Relaxed surfaces of Tb2Pd2Sn (P4/mbm)

Miller indices refer to the conventional cell with roughly a = 7.7 Å, c = 3.7 Å. A slab's termination, or an adsorbate's site, needn't be the most stable one. Unless it was free, the lattice is the bulk crystal's, which may come from another functional.

A (201) slab (12 Pd, 6 Sn and 12 Tb atoms), relaxed in RPBE:
30
Lattice="7.7955 0 0 0 10.8937 0 0 0 22.2124" pbc="T T F"
Pd 5.084 4.665 7.876
Pd 6.609 10.112 7.876
Tb 5.192 1.695 8.139
Tb 6.501 7.142 8.139
Sn -0.001 3.957 8.422
Sn 3.898 9.404 8.422
Tb 1.391 0.816 8.885
Pd 2.819 3.321 8.905
Tb 2.507 6.263 8.885
Pd 1.078 8.768 8.905
Pd 6.828 1.905 10.369
Pd 4.865 7.352 10.369
Tb 5.228 4.349 10.714
Tb 6.465 9.795 10.714
Sn 3.898 1.197 11.106
Sn 0 6.644 11.106
Tb 1.33 3.493 11.498
Tb 2.567 8.94 11.498
Pd 0.968 0.489 11.844
Pd 2.93 5.936 11.844
Tb 6.405 1.579 13.327
Pd 6.717 4.52 13.307
Tb 5.289 7.026 13.327
Pd 4.976 9.967 13.307
Sn 3.897 3.884 13.791
Sn 0.001 9.331 13.791
Tb 2.603 0.699 14.074
Tb 1.294 6.146 14.074
Pd 1.186 3.176 14.337
Pd 2.711 8.623 14.337

A (201) slab with O added as an adsorbate (1 O, 12 Pd, 6 Sn and 12 Tb atoms), relaxed in RPBE with the first 16 atoms held:
31
Lattice="7.7955 0 0 0 10.8937 0 0 0 22.2124" pbc="T T F"
Pd 5.084 4.665 6.626
Pd 6.609 10.112 6.626
Tb 5.192 1.695 6.889
Tb 6.501 7.142 6.889
Sn -0.001 3.957 7.172
Sn 3.898 9.404 7.172
Tb 1.391 0.816 7.635
Tb 2.507 6.263 7.635
Pd 2.819 3.321 7.655
Pd 1.078 8.768 7.655
Pd 6.828 1.905 9.119
Pd 4.865 7.352 9.119
Tb 5.228 4.349 9.464
Tb 6.465 9.795 9.464
Sn 3.898 1.197 9.856
Sn 0 6.644 9.856
Tb 1.322 3.529 10.23
Tb 2.561 8.9 10.262
Pd 1.029 0.519 10.54
Pd 2.93 5.922 10.636
Pd 6.667 4.349 12.025
Pd 4.997 9.947 12.043
Tb 6.434 1.559 12.051
Tb 5.384 7.021 12.32
Sn 3.875 3.807 12.454
Sn 0.056 9.474 12.471
Tb 2.631 0.664 12.832
Pd 1.232 3.134 13.033
Tb 1.039 6.188 13.029
Pd 2.692 8.623 13.062
O 6.897 6.498 13.678

A (201) slab with O added as an adsorbate (1 O, 12 Pd, 6 Sn and 12 Tb atoms), relaxed in RPBE with the first 16 atoms held:
31
Lattice="7.7955 0 0 0 10.8937 0 0 0 22.2124" pbc="T T F"
Pd 5.084 4.665 6.626
Pd 6.609 10.112 6.626
Tb 5.192 1.695 6.889
Tb 6.501 7.142 6.889
Sn -0.001 3.957 7.172
Sn 3.898 9.404 7.172
Tb 1.391 0.816 7.635
Tb 2.507 6.263 7.635
Pd 2.819 3.321 7.655
Pd 1.078 8.768 7.655
Pd 6.828 1.905 9.119
Pd 4.865 7.352 9.119
Tb 5.228 4.349 9.464
Tb 6.465 9.795 9.464
Sn 3.898 1.197 9.856
Sn 0 6.644 9.856
Tb 2.59 8.928 10.224
Tb 1.32 3.485 10.25
Pd 0.992 0.44 10.479
Pd 2.928 5.94 10.56
Pd 6.696 4.491 12.022
Pd 4.999 9.916 12.017
Tb 5.261 6.996 12.09
Tb 6.618 1.468 12.39
Sn 7.781 9.087 12.377
Sn 3.88 3.784 12.46
Tb 1.293 6.127 12.811
Tb 2.328 0.656 12.976
Pd 2.735 8.595 13.041
Pd 1.255 3.36 13.173
O 0.425 1.175 13.737

A (201) slab with CO added as an adsorbate (1 C, 1 O, 12 Pd, 6 Sn and 12 Tb atoms), relaxed in RPBE with the first 16 atoms held:
32
Lattice="7.7955 0 0 0 10.8937 0 0 0 22.2124" pbc="T T F"
Pd 5.084 4.665 6.626
Pd 6.609 10.112 6.626
Tb 5.192 1.695 6.889
Tb 6.501 7.142 6.889
Sn -0.001 3.957 7.172
Sn 3.898 9.404 7.172
Tb 1.391 0.816 7.635
Tb 2.507 6.263 7.635
Pd 2.819 3.321 7.655
Pd 1.078 8.768 7.655
Pd 6.828 1.905 9.119
Pd 4.865 7.352 9.119
Tb 5.228 4.349 9.464
Tb 6.465 9.795 9.464
Sn 3.898 1.197 9.856
Sn 0 6.644 9.856
Tb 1.315 3.497 10.214
Tb 2.576 8.939 10.219
Pd 0.952 0.474 10.581
Pd 2.931 5.926 10.595
Pd 6.761 4.513 12.012
Pd 4.993 9.934 12.028
Tb 5.295 7.014 12.081
Tb 6.392 1.562 12.194
Sn 3.915 3.856 12.509
Sn 0.019 9.232 12.462
Tb 1.292 6.134 12.83
Tb 2.551 0.654 12.873
Pd 2.737 8.589 13.046
Pd 1.26 3.213 13.18
C 0.512 1.558 14.165
O 7.202 1.431 14.652

A (201) slab with CO added as an adsorbate (1 C, 1 O, 12 Pd, 6 Sn and 12 Tb atoms), relaxed in RPBE with the first 16 atoms held:
32
Lattice="7.7955 0 0 0 10.8937 0 0 0 22.2124" pbc="T T F"
Pd 5.084 4.665 6.626
Pd 6.609 10.112 6.626
Tb 5.192 1.695 6.889
Tb 6.501 7.142 6.889
Sn -0.001 3.957 7.172
Sn 3.898 9.404 7.172
Tb 1.391 0.816 7.635
Tb 2.507 6.263 7.635
Pd 2.819 3.321 7.655
Pd 1.078 8.768 7.655
Pd 6.828 1.905 9.119
Pd 4.865 7.352 9.119
Tb 5.228 4.349 9.464
Tb 6.465 9.795 9.464
Sn 3.898 1.197 9.856
Sn 0 6.644 9.856
Tb 1.322 3.507 10.215
Tb 2.57 8.944 10.23
Pd 0.969 0.501 10.622
Pd 2.93 5.944 10.591
Pd 6.746 4.455 12.047
Tb 6.422 1.543 12.107
Tb 5.283 6.979 12.083
Pd 4.989 9.92 12.057
Sn 3.832 3.787 12.457
Sn 0.013 9.245 12.501
Tb 1.287 6.028 12.835
Tb 2.622 0.627 12.858
Pd 2.708 8.545 13.047
Pd 1.092 3.011 13.355
C 0.683 2.368 15.131
O 0.358 2.163 16.23

A (201) slab with C added as an adsorbate (1 C, 12 Pd, 6 Sn and 12 Tb atoms), relaxed in RPBE with the first 16 atoms held:
31
Lattice="7.7955 0 0 0 10.8937 0 0 0 22.2124" pbc="T T F"
Pd 5.084 4.665 6.626
Pd 6.609 10.112 6.626
Tb 5.192 1.695 6.889
Tb 6.501 7.142 6.889
Sn -0.001 3.957 7.172
Sn 3.898 9.404 7.172
Tb 1.391 0.816 7.635
Tb 2.507 6.263 7.635
Pd 2.819 3.321 7.655
Pd 1.078 8.768 7.655
Pd 6.828 1.905 9.119
Pd 4.865 7.352 9.119
Tb 5.228 4.349 9.464
Tb 6.465 9.795 9.464
Sn 3.898 1.197 9.856
Sn 0 6.644 9.856
Tb 1.351 3.512 10.238
Tb 2.57 8.941 10.317
Pd 2.906 5.917 10.535
Pd 0.95 0.512 10.621
Pd 6.686 4.498 12.042
Tb 6.395 1.622 12.094
Tb 5.323 7.084 12.149
Pd 4.885 10.082 12.066
C 3.078 7.499 12.209
Sn 3.913 3.888 12.521
Sn 7.691 9.45 12.635
Tb 2.589 0.844 12.858
Tb 1.271 6.235 12.892
Pd 1.187 3.265 13.087
Pd 2.451 9.012 13.446

A (201) slab with C added as an adsorbate (1 C, 12 Pd, 6 Sn and 12 Tb atoms), relaxed in RPBE with the first 16 atoms held:
31
Lattice="7.7955 0 0 0 10.8937 0 0 0 22.2124" pbc="T T F"
Pd 5.084 4.665 6.626
Pd 6.609 10.112 6.626
Tb 5.192 1.695 6.889
Tb 6.501 7.142 6.889
Sn -0.001 3.957 7.172
Sn 3.898 9.404 7.172
Tb 1.391 0.816 7.635
Tb 2.507 6.263 7.635
Pd 2.819 3.321 7.655
Pd 1.078 8.768 7.655
Pd 6.828 1.905 9.119
Pd 4.865 7.352 9.119
Tb 5.228 4.349 9.464
Tb 6.465 9.795 9.464
Sn 3.898 1.197 9.856
Sn 0 6.644 9.856
Tb 1.366 3.543 10.236
Tb 2.564 8.964 10.215
Pd 0.988 0.537 10.598
Pd 2.887 6 10.671
Pd 4.978 10.018 12.039
Tb 6.402 1.568 12.07
Pd 6.614 4.397 12.069
Tb 5.342 7.06 12.113
Sn 0.074 9.381 12.574
Tb 2.616 0.653 12.849
Sn 3.856 4.129 12.834
C 3.274 6.302 12.926
Pd 1.163 3.102 13.028
Tb 1.024 6.111 13.033
Pd 2.752 8.472 12.986

A (201) slab with CH3 added as an adsorbate (1 C, 3 H, 12 Pd, 6 Sn and 12 Tb atoms), relaxed in RPBE with the first 16 atoms held:
34
Lattice="7.7955 0 0 0 10.8937 0 0 0 22.2124" pbc="T T F"
Pd 5.084 4.665 6.626
Pd 6.609 10.112 6.626
Tb 5.192 1.695 6.889
Tb 6.501 7.142 6.889
Sn -0.001 3.957 7.172
Sn 3.898 9.404 7.172
Tb 1.391 0.816 7.635
Tb 2.507 6.263 7.635
Pd 2.819 3.321 7.655
Pd 1.078 8.768 7.655
Pd 6.828 1.905 9.119
Pd 4.865 7.352 9.119
Tb 5.228 4.349 9.464
Tb 6.465 9.795 9.464
Sn 3.898 1.197 9.856
Sn 0 6.644 9.856
Tb 1.344 3.522 10.224
Tb 2.584 8.912 10.248
Pd 1.011 0.501 10.555
Pd 2.932 5.954 10.658
Pd 6.691 4.387 11.972
Tb 6.428 1.525 12.059
Pd 5.007 9.918 12.056
Tb 5.392 7.001 12.244
Sn 3.87 3.841 12.498
Sn 0.063 9.415 12.465
Tb 2.625 0.635 12.822
Tb 1.093 6.147 12.923
Pd 1.209 3.117 13.026
Pd 2.732 8.537 13.041
C 6.869 6.559 14.421
H 5.917 7.004 14.782
H 6.888 5.541 14.858
H 7.623 7.173 14.966

A (201) slab with CH3 added as an adsorbate (1 C, 3 H, 12 Pd, 6 Sn and 12 Tb atoms), relaxed in RPBE with the first 16 atoms held:
34
Lattice="7.7955 0 0 0 10.8937 0 0 0 22.2124" pbc="T T F"
Pd 5.084 4.665 6.626
Pd 6.609 10.112 6.626
Tb 5.192 1.695 6.889
Tb 6.501 7.142 6.889
Sn -0.001 3.957 7.172
Sn 3.898 9.404 7.172
Tb 1.391 0.816 7.635
Tb 2.507 6.263 7.635
Pd 2.819 3.321 7.655
Pd 1.078 8.768 7.655
Pd 6.828 1.905 9.119
Pd 4.865 7.352 9.119
Tb 5.228 4.349 9.464
Tb 6.465 9.795 9.464
Sn 3.898 1.197 9.856
Sn 0 6.644 9.856
Tb 1.321 3.485 10.228
Tb 2.592 8.922 10.242
Pd 0.976 0.486 10.564
Pd 2.953 5.914 10.597
Pd 6.722 4.501 12.045
Pd 4.959 9.964 11.992
Tb 6.43 1.553 12.08
Tb 5.265 7 12.22
Sn 3.897 3.753 12.477
Sn 0.119 9.267 12.488
Tb 2.605 0.609 12.821
Tb 1.311 6.088 12.816
Pd 1.185 3.113 13.063
Pd 2.746 8.476 13.279
H 4.391 6.378 14.56
C 4.246 7.481 14.579
H 5.247 7.962 14.589
H 3.82 7.693 15.57
